Relaxed structures from a DFT study of NH2 adsorbed on Mo(110) precovered with 10.7 O per nm²

They can include metastable forms and reference structures, such as a clean host or a free molecule. Learned potentials proposed many of the starting structures, and made any amorphous part.

A slab (H2Mo64NO12), relaxed in rev-vdW-DF2 with the first 32 atoms held:
79
Lattice="10.9074 0 0 -3.6358 10.2836 0 0 0 22.5" pbc="T T F"
Mo 0 0 6
Mo 2.727 0 6
Mo 5.454 0 6
Mo 8.181 0 6
Mo -0.909 2.571 6
Mo 1.818 2.571 6
Mo 4.545 2.571 6
Mo 7.272 2.571 6
Mo -1.818 5.142 6
Mo 0.909 5.142 6
Mo 3.636 5.142 6
Mo 6.363 5.142 6
Mo -2.727 7.713 6
Mo 0 7.713 6
Mo 2.727 7.713 6
Mo 5.454 7.713 6
Mo 0.909 1.285 8.226
Mo 3.636 1.285 8.226
Mo 6.363 1.285 8.226
Mo 9.089 1.285 8.226
Mo 0 3.856 8.226
Mo 2.727 3.856 8.226
Mo 5.454 3.856 8.226
Mo 8.181 3.856 8.226
Mo -0.909 6.427 8.226
Mo 1.818 6.427 8.226
Mo 4.545 6.427 8.226
Mo 7.272 6.427 8.226
Mo -1.818 8.998 8.226
Mo 0.909 8.998 8.226
Mo 3.636 8.998 8.226
Mo 6.363 8.998 8.226
Mo 1.867 2.531 10.443
Mo 3.646 5.162 10.439
Mo 0.009 7.719 10.45
Mo 5.441 0.048 10.465
Mo -0.86 2.508 10.489
Mo 4.551 2.591 10.467
Mo 7.293 2.558 10.474
Mo -1.78 5.085 10.466
Mo 0.949 5.13 10.494
Mo 6.368 5.13 10.464
Mo 2.722 7.724 10.457
Mo 5.455 7.705 10.472
Mo 8.194 7.655 10.462
Mo -3.6 10.222 10.481
Mo -0.876 10.272 10.455
Mo 4.541 10.271 10.504
Mo 5.541 3.958 12.641
Mo 1.785 6.581 12.622
Mo 0.893 9.138 12.628
Mo 1.044 0.89 12.684
Mo 9.215 1.181 12.749
Mo 3.665 1.537 12.734
Mo 0.184 3.584 12.65
Mo 8.272 3.71 12.723
Mo 2.837 4.045 12.706
Mo -0.869 6.066 12.708
Mo 7.349 6.297 12.714
Mo 4.556 6.536 12.714
Mo -1.771 8.623 12.701
Mo 6.447 8.874 12.748
Mo 3.647 9.119 12.691
Mo 6.327 1.349 12.821
O 1.798 2.58 13.695
O 0.202 7.499 13.696
O -0.773 10.114 13.659
O 10.515 0.211 13.947
O 7.722 0.403 13.924
O 9.677 2.841 13.885
O 6.817 3.041 13.917
O 8.679 5.335 13.929
O 5.84 5.527 13.891
O 3.065 5.645 13.879
O 7.752 7.905 13.948
O 4.92 8.151 13.911
N 4.914 1.367 14.455
H 4.734 0.537 15.031
H 5.138 2.146 15.084

A slab (H2Mo64NO12), relaxed in rev-vdW-DF2 with the first 32 atoms held:
79
Lattice="10.9074 0 0 -3.6358 10.2836 0 0 0 22.5" pbc="T T F"
Mo 0 0 6
Mo 2.727 0 6
Mo 5.454 0 6
Mo 8.181 0 6
Mo -0.909 2.571 6
Mo 1.818 2.571 6
Mo 4.545 2.571 6
Mo 7.272 2.571 6
Mo -1.818 5.142 6
Mo 0.909 5.142 6
Mo 3.636 5.142 6
Mo 6.363 5.142 6
Mo -2.727 7.713 6
Mo 0 7.713 6
Mo 2.727 7.713 6
Mo 5.454 7.713 6
Mo 0.909 1.285 8.226
Mo 3.636 1.285 8.226
Mo 6.363 1.285 8.226
Mo 9.089 1.285 8.226
Mo 0 3.856 8.226
Mo 2.727 3.856 8.226
Mo 5.454 3.856 8.226
Mo 8.181 3.856 8.226
Mo -0.909 6.427 8.226
Mo 1.818 6.427 8.226
Mo 4.545 6.427 8.226
Mo 7.272 6.427 8.226
Mo -1.818 8.998 8.226
Mo 0.909 8.998 8.226
Mo 3.636 8.998 8.226
Mo 6.363 8.998 8.226
Mo -0.887 2.558 10.449
Mo 6.401 5.138 10.443
Mo 4.565 10.272 10.438
Mo 7.309 2.548 10.46
Mo 1.833 2.57 10.48
Mo 4.587 2.558 10.474
Mo -1.804 5.133 10.487
Mo 0.942 5.118 10.487
Mo 3.678 5.111 10.512
Mo -2.696 7.71 10.451
Mo 0.012 7.698 10.482
Mo 2.754 7.691 10.463
Mo 5.477 7.701 10.459
Mo -3.625 10.273 10.468
Mo -0.881 10.27 10.473
Mo 1.866 10.259 10.486
Mo 3.695 1.139 12.609
Mo 0.995 1.28 12.649
Mo 6.41 8.975 12.562
Mo 6.423 1.198 12.669
Mo 9.139 1.264 12.733
Mo 5.627 3.724 12.743
Mo 0.114 3.819 12.711
Mo 8.299 3.839 12.652
Mo 1.896 6.327 12.732
Mo 4.604 6.319 12.655
Mo -0.83 6.398 12.729
Mo 7.278 6.413 12.728
Mo 0.974 8.844 12.722
Mo 3.73 8.847 12.714
Mo 2.898 3.731 12.835
Mo -1.814 8.991 12.751
O 5.028 0.318 13.837
O 7.817 0.214 13.852
O 2.267 0.358 13.874
O 1.397 2.862 13.91
O 9.551 2.871 13.88
O 0.482 5.448 13.917
O 5.932 5.415 13.883
O 8.614 5.448 13.863
O 3.239 5.454 13.918
O 2.333 7.969 13.907
O -0.484 8.052 13.922
O 7.609 8.099 13.873
N 4.342 3.176 14.368
H 4.41 2.28 14.864
H 4.276 3.923 15.074

A slab (H2Mo64NO12), relaxed in rev-vdW-DF2 with the first 32 atoms held:
79
Lattice="10.9074 0 0 -3.6358 10.2836 0 0 0 22.5" pbc="T T F"
Mo 0 0 6
Mo 2.727 0 6
Mo 5.454 0 6
Mo 8.181 0 6
Mo -0.909 2.571 6
Mo 1.818 2.571 6
Mo 4.545 2.571 6
Mo 7.272 2.571 6
Mo -1.818 5.142 6
Mo 0.909 5.142 6
Mo 3.636 5.142 6
Mo 6.363 5.142 6
Mo -2.727 7.713 6
Mo 0 7.713 6
Mo 2.727 7.713 6
Mo 5.454 7.713 6
Mo 0.909 1.285 8.226
Mo 3.636 1.285 8.226
Mo 6.363 1.285 8.226
Mo 9.089 1.285 8.226
Mo 0 3.856 8.226
Mo 2.727 3.856 8.226
Mo 5.454 3.856 8.226
Mo 8.181 3.856 8.226
Mo -0.909 6.427 8.226
Mo 1.818 6.427 8.226
Mo 4.545 6.427 8.226
Mo 7.272 6.427 8.226
Mo -1.818 8.998 8.226
Mo 0.909 8.998 8.226
Mo 3.636 8.998 8.226
Mo 6.363 8.998 8.226
Mo 2.723 0.002 10.431
Mo 1.837 2.534 10.441
Mo 5.459 0.008 10.456
Mo -0.876 2.528 10.468
Mo 4.533 2.571 10.464
Mo 7.269 2.56 10.482
Mo -1.755 5.109 10.518
Mo 0.948 5.111 10.487
Mo 3.669 5.135 10.451
Mo 6.387 5.139 10.466
Mo -2.695 7.691 10.484
Mo 0.011 7.715 10.489
Mo 2.739 7.702 10.476
Mo 5.46 7.716 10.467
Mo 4.552 10.254 10.451
Mo 7.258 10.267 10.455
Mo 6.358 1.26 12.579
Mo 8.322 3.847 12.649
Mo 1.949 6.447 12.626
Mo -1.804 8.894 12.643
Mo 0.912 1.06 12.687
Mo 3.59 1.283 12.658
Mo 9.081 1.261 12.722
Mo 2.912 4.002 12.669
Mo 4.695 6.446 12.708
Mo 7.382 6.393 12.726
Mo 6.377 8.919 12.714
Mo 0.853 8.988 12.662
Mo 0.251 3.752 12.758
Mo 5.671 3.882 12.804
Mo 3.61 9.02 12.754
Mo -0.745 6.278 12.858
O 2.013 2.461 13.696
O 5.006 2.265 13.797
O 10.433 0.294 13.896
O 7.608 0.421 13.892
O 9.598 2.883 13.858
O 8.637 5.413 13.93
O 3.208 5.529 13.903
O 5.981 5.465 13.937
O -0.489 8.033 13.887
O 7.746 8.034 13.893
O 2.165 8.066 13.858
O 4.943 8.074 13.931
N 0.23 5.127 14.402
H 1.088 5.381 14.906
H -0.492 4.89 15.096

A slab (H2Mo64NO12), relaxed in rev-vdW-DF2 with the first 32 atoms held:
79
Lattice="10.9074 0 0 -3.6358 10.2836 0 0 0 22.5" pbc="T T F"
Mo 0 0 6
Mo 2.727 0 6
Mo 5.454 0 6
Mo 8.181 0 6
Mo -0.909 2.571 6
Mo 1.818 2.571 6
Mo 4.545 2.571 6
Mo 7.272 2.571 6
Mo -1.818 5.142 6
Mo 0.909 5.142 6
Mo 3.636 5.142 6
Mo 6.363 5.142 6
Mo -2.727 7.713 6
Mo 0 7.713 6
Mo 2.727 7.713 6
Mo 5.454 7.713 6
Mo 0.909 1.285 8.226
Mo 3.636 1.285 8.226
Mo 6.363 1.285 8.226
Mo 9.089 1.285 8.226
Mo 0 3.856 8.226
Mo 2.727 3.856 8.226
Mo 5.454 3.856 8.226
Mo 8.181 3.856 8.226
Mo -0.909 6.427 8.226
Mo 1.818 6.427 8.226
Mo 4.545 6.427 8.226
Mo 7.272 6.427 8.226
Mo -1.818 8.998 8.226
Mo 0.909 8.998 8.226
Mo 3.636 8.998 8.226
Mo 6.363 8.998 8.226
Mo -0.021 7.701 10.428
Mo 1.808 10.283 10.449
Mo -0.865 2.536 10.476
Mo 1.874 2.535 10.495
Mo 4.58 2.567 10.473
Mo 7.3 2.574 10.462
Mo -1.788 5.125 10.485
Mo 0.929 5.13 10.484
Mo 3.662 5.129 10.456
Mo 6.366 5.145 10.468
Mo 2.718 7.713 10.483
Mo 5.465 7.696 10.461
Mo 8.177 7.687 10.463
Mo -3.593 10.249 10.478
Mo -0.878 10.241 10.451
Mo 4.541 10.261 10.484
Mo 9.264 1.303 12.638
Mo 1.808 6.428 12.556
Mo 3.612 9.02 12.617
Mo 1.179 1.146 12.732
Mo 3.891 1.378 12.683
Mo 0.123 3.729 12.744
Mo 2.809 3.827 12.74
Mo 8.295 3.839 12.727
Mo 5.578 3.872 12.715
Mo -0.864 6.305 12.733
Mo 7.289 6.349 12.713
Mo 4.528 6.442 12.736
Mo -1.818 8.744 12.679
Mo 0.825 8.95 12.665
Mo 6.351 8.988 12.734
Mo 6.617 1.367 12.758
O 2.204 10.039 13.742
O -0.755 10.181 13.69
O 10.541 0.342 13.843
O 1.462 2.779 13.91
O 9.576 2.848 13.92
O 4.175 2.92 13.92
O 6.9 2.917 13.944
O 3.03 5.536 13.861
O 5.843 5.518 13.921
O 8.604 5.477 13.933
O 7.696 8.01 13.905
O 4.863 8.141 13.879
N 0.168 5.246 14.295
H 1.071 5.373 14.771
H -0.537 5.058 15.022

A slab (Mo64O12), relaxed in rev-vdW-DF2 with the first 32 atoms held:
76
Lattice="10.9074 0 0 -3.6358 10.2836 0 0 0 22.5" pbc="T T F"
Mo 0 0 6
Mo 2.727 0 6
Mo 5.454 0 6
Mo 8.181 0 6
Mo -0.909 2.571 6
Mo 1.818 2.571 6
Mo 4.545 2.571 6
Mo 7.272 2.571 6
Mo -1.818 5.142 6
Mo 0.909 5.142 6
Mo 3.636 5.142 6
Mo 6.363 5.142 6
Mo -2.727 7.713 6
Mo 0 7.713 6
Mo 2.727 7.713 6
Mo 5.454 7.713 6
Mo 0.909 1.285 8.226
Mo 3.636 1.285 8.226
Mo 6.363 1.285 8.226
Mo 9.089 1.285 8.226
Mo 0 3.856 8.226
Mo 2.727 3.856 8.226
Mo 5.454 3.856 8.226
Mo 8.181 3.856 8.226
Mo -0.909 6.427 8.226
Mo 1.818 6.427 8.226
Mo 4.545 6.427 8.226
Mo 7.272 6.427 8.226
Mo -1.818 8.998 8.226
Mo 0.909 8.998 8.226
Mo 3.636 8.998 8.226
Mo 6.363 8.998 8.226
Mo -0.887 2.557 10.449
Mo 4.562 10.275 10.446
Mo 4.593 2.541 10.451
Mo 7.324 2.542 10.452
Mo 1.842 2.561 10.474
Mo -1.807 5.135 10.488
Mo 0.936 5.125 10.484
Mo 3.663 5.12 10.486
Mo 6.39 5.117 10.466
Mo -2.706 7.697 10.465
Mo 0.011 7.701 10.485
Mo 2.751 7.696 10.469
Mo 5.472 7.701 10.459
Mo -3.623 10.273 10.469
Mo -0.874 10.26 10.485
Mo 1.867 10.262 10.502
Mo 1.002 1.283 12.65
Mo 5.609 3.753 12.641
Mo 6.404 8.972 12.566
Mo 3.726 1.2 12.659
Mo 6.402 1.251 12.703
Mo 9.144 1.269 12.739
Mo 2.891 3.722 12.736
Mo 0.103 3.829 12.709
Mo 8.321 3.848 12.652
Mo 1.894 6.332 12.729
Mo 4.599 6.327 12.656
Mo -0.828 6.4 12.732
Mo 7.28 6.428 12.743
Mo 0.968 8.837 12.728
Mo 3.725 8.871 12.729
Mo -1.812 9.004 12.756
O 5.035 0.297 13.843
O 5.913 5.34 13.842
O 7.819 0.236 13.856
O 2.285 0.374 13.871
O 1.444 2.882 13.873
O 9.57 2.879 13.886
O 0.487 5.45 13.914
O 3.265 5.372 13.87
O 8.611 5.459 13.87
O 2.342 7.962 13.915
O -0.492 8.053 13.926
O 7.608 8.112 13.884
